Relaxed surfaces of ErPt2Si (Pnma)

Miller indices refer to the conventional cell with roughly a = 7.3 Å, b = 7.0 Å, c = 5.5 Å. A slab's termination, or an adsorbate's site, needn't be the most stable one. Unless it was free, the lattice is the bulk crystal's, which may come from another functional.

A (211) slab with O2H added as an adsorbate (12 Er, 1 H, 2 O, 24 Pt and 12 Si atoms), relaxed in r2SCAN with the first 30 atoms held:
51
Lattice="8.8202 0 0 -2.0303 11.2216 0 0 0 23.6037" pbc="T T F"
Pt 1.627 1.241 6.617
Si 5.045 9.63 6.8
Si 0.845 10.539 7.172
Si 1.047 3.457 7.289
Er 3.126 7.587 7.377
Pt -1.526 9.987 7.4
Pt 0.619 5.796 7.581
Er 4.085 2.078 7.738
Pt 7.3 4.104 7.656
Er 7.97 1.212 8.02
Pt 3.061 10.573 7.963
Er 6.978 7.115 8.227
Pt 3.009 4.662 8.253
Pt 0.678 8.555 8.396
Si 5.317 4.632 8.8
Pt 5.122 9.211 9.198
Pt 1.681 2.125 9.336
Si 1.632 6.569 9.545
Pt 6.082 2.611 9.938
Pt 4.044 6.663 9.969
Si 6.163 0.125 10.111
Er -0.147 4.203 10.081
Er -1.05 10.131 10.24
Pt 3.804 0.64 10.294
Pt -0.409 7.299 10.81
Er 2.414 9.03 10.864
Er 3.542 3.736 11.023
Si 6.052 7.814 10.993
Pt 8.171 1.276 11.135
Pt 6.133 5.328 11.166
Si 1.758 1.342 11.57
Pt 1.718 5.817 11.766
Pt 5.099 9.927 11.905
Si 6.921 3.333 12.271
Pt 0.722 10.62 12.747
Pt 0.433 3.321 12.769
Er 4.204 6.611 13.042
Er 5.37 0.841 13.05
Pt -1.544 8.679 13.116
Er -0.691 5.91 13.344
Pt 2.825 2.131 13.488
Pt 4.95 3.835 13.457
Pt 2.955 9.151 13.712
Er 0.148 0.462 13.828
Si 2.362 4.445 13.841
Si 0.628 8.629 13.985
Si 5.244 9.141 14.195
Pt 1.782 6.652 14.514
O 6.966 0.746 14.681
H 7.509 2.619 14.816
O 7.764 1.814 15.325

A (211) slab with O2H added as an adsorbate (12 Er, 1 H, 2 O, 24 Pt and 12 Si atoms), relaxed in r2SCAN with the first 30 atoms held:
51
Lattice="8.8202 0 0 -2.0303 11.2216 0 0 0 23.6037" pbc="T T F"
Pt 1.627 1.241 6.617
Si 5.045 9.63 6.8
Si 0.845 10.539 7.172
Si 1.047 3.457 7.289
Er 3.126 7.587 7.377
Pt -1.526 9.987 7.4
Pt 0.619 5.796 7.581
Er 4.085 2.078 7.738
Pt 7.3 4.104 7.656
Er 7.97 1.212 8.02
Pt 3.061 10.573 7.963
Er 6.978 7.115 8.227
Pt 3.009 4.662 8.253
Pt 0.678 8.555 8.396
Si 5.317 4.632 8.8
Pt 5.122 9.211 9.198
Pt 1.681 2.125 9.336
Si 1.632 6.569 9.545
Pt 6.082 2.611 9.938
Pt 4.044 6.663 9.969
Si 6.163 0.125 10.111
Er -0.147 4.203 10.081
Er -1.05 10.131 10.24
Pt 3.804 0.64 10.294
Pt -0.409 7.299 10.81
Er 2.414 9.03 10.864
Er 3.542 3.736 11.023
Si 6.052 7.814 10.993
Pt 8.171 1.276 11.135
Pt 6.133 5.328 11.166
Si 1.758 1.367 11.548
Pt 1.725 5.805 11.767
Pt 5.059 9.951 11.878
Si 6.909 3.308 12.264
Pt 0.682 10.622 12.709
Pt 0.376 3.317 12.826
Er 5.227 0.835 12.874
Pt 7.162 8.723 13.116
Pt 4.938 3.677 13.439
Er 4.466 6.733 13.413
Pt 2.73 2.14 13.527
Er -0.785 5.885 13.455
Pt 2.885 9.201 13.697
Er 0.29 0.451 13.766
Si 2.344 4.49 13.797
Si 0.536 8.624 13.926
Si 5.092 9.743 14.262
Pt 1.775 6.698 14.449
O 6.104 5.857 14.598
H 6.173 7.643 15.385
O 5.565 6.883 15.538

A (211) slab with O2H added as an adsorbate (12 Er, 1 H, 2 O, 24 Pt and 12 Si atoms), relaxed in r2SCAN with the first 30 atoms held:
51
Lattice="8.8202 0 0 -2.0303 11.2216 0 0 0 23.6037" pbc="T T F"
Pt 1.627 1.241 6.617
Si 5.045 9.63 6.8
Si 0.845 10.539 7.172
Si 1.047 3.457 7.289
Er 3.126 7.587 7.377
Pt -1.526 9.987 7.4
Pt 0.619 5.796 7.581
Er 4.085 2.078 7.738
Pt 7.3 4.104 7.656
Er 7.97 1.212 8.02
Pt 3.061 10.573 7.963
Er 6.978 7.115 8.227
Pt 3.009 4.662 8.253
Pt 0.678 8.555 8.396
Si 5.317 4.632 8.8
Pt 5.122 9.211 9.198
Pt 1.681 2.125 9.336
Si 1.632 6.569 9.545
Pt 6.082 2.611 9.938
Pt 4.044 6.663 9.969
Si 6.163 0.125 10.111
Er -0.147 4.203 10.081
Er -1.05 10.131 10.24
Pt 3.804 0.64 10.294
Pt -0.409 7.299 10.81
Er 2.414 9.03 10.864
Er 3.542 3.736 11.023
Si 6.052 7.814 10.993
Pt 8.171 1.276 11.135
Pt 6.133 5.328 11.166
Si 1.76 1.343 11.561
Pt 1.711 5.804 11.765
Pt 5.09 9.949 11.92
Si 6.892 3.324 12.261
Pt 0.73 10.601 12.733
Pt 0.394 3.288 12.816
Er 4.223 6.636 13.059
Pt 7.236 8.608 13.106
Er 5.372 0.81 13.235
Er -0.686 5.865 13.362
Pt 2.786 2.12 13.493
Pt 4.916 3.848 13.454
Pt 2.95 9.104 13.7
Er 0.203 0.355 13.771
Si 2.34 4.446 13.826
Si 0.6 8.61 13.955
Si 5.243 9.256 14.249
Pt 1.776 6.651 14.516
O 7.222 1.378 14.804
H 7.128 2.351 14.814
O 5.924 0.875 15.302

A (211) slab (12 Er, 24 Pt and 12 Si atoms), relaxed in r2SCAN with the first 30 atoms held:
48
Lattice="8.8202 0 0 -2.0303 11.2216 0 0 0 23.6037" pbc="T T F"
Pt 1.627 1.241 6.617
Si 5.045 9.63 6.8
Si 0.845 10.539 7.172
Si 1.047 3.457 7.289
Er 3.126 7.587 7.377
Pt -1.526 9.987 7.4
Pt 0.619 5.796 7.581
Er 4.085 2.078 7.738
Pt 7.3 4.104 7.656
Er 7.97 1.212 8.02
Pt 3.061 10.573 7.963
Er 6.978 7.115 8.227
Pt 3.009 4.662 8.253
Pt 0.678 8.555 8.396
Si 5.317 4.632 8.8
Pt 5.122 9.211 9.198
Pt 1.681 2.125 9.336
Si 1.632 6.569 9.545
Pt 6.082 2.611 9.938
Pt 4.044 6.663 9.969
Si 6.163 0.125 10.111
Er -0.147 4.203 10.081
Er -1.05 10.131 10.24
Pt 3.804 0.64 10.294
Pt -0.409 7.299 10.81
Er 2.414 9.03 10.864
Er 3.542 3.736 11.023
Si 6.052 7.814 10.993
Pt 8.171 1.276 11.135
Pt 6.133 5.328 11.166
Si 1.763 1.37 11.559
Pt 1.713 5.813 11.767
Pt 5.065 9.948 11.905
Si 6.898 3.307 12.305
Pt 0.686 10.605 12.714
Er 5.236 0.826 12.876
Pt 0.386 3.276 12.852
Er 4.245 6.725 13.086
Pt 7.125 8.592 13.145
Pt 4.915 3.833 13.448
Er -0.693 5.861 13.365
Pt 2.773 2.143 13.528
Er 0.268 0.357 13.729
Pt 2.89 9.175 13.702
Si 2.348 4.481 13.815
Si 0.517 8.622 13.941
Si 5.137 9.536 14.302
Pt 1.767 6.697 14.486
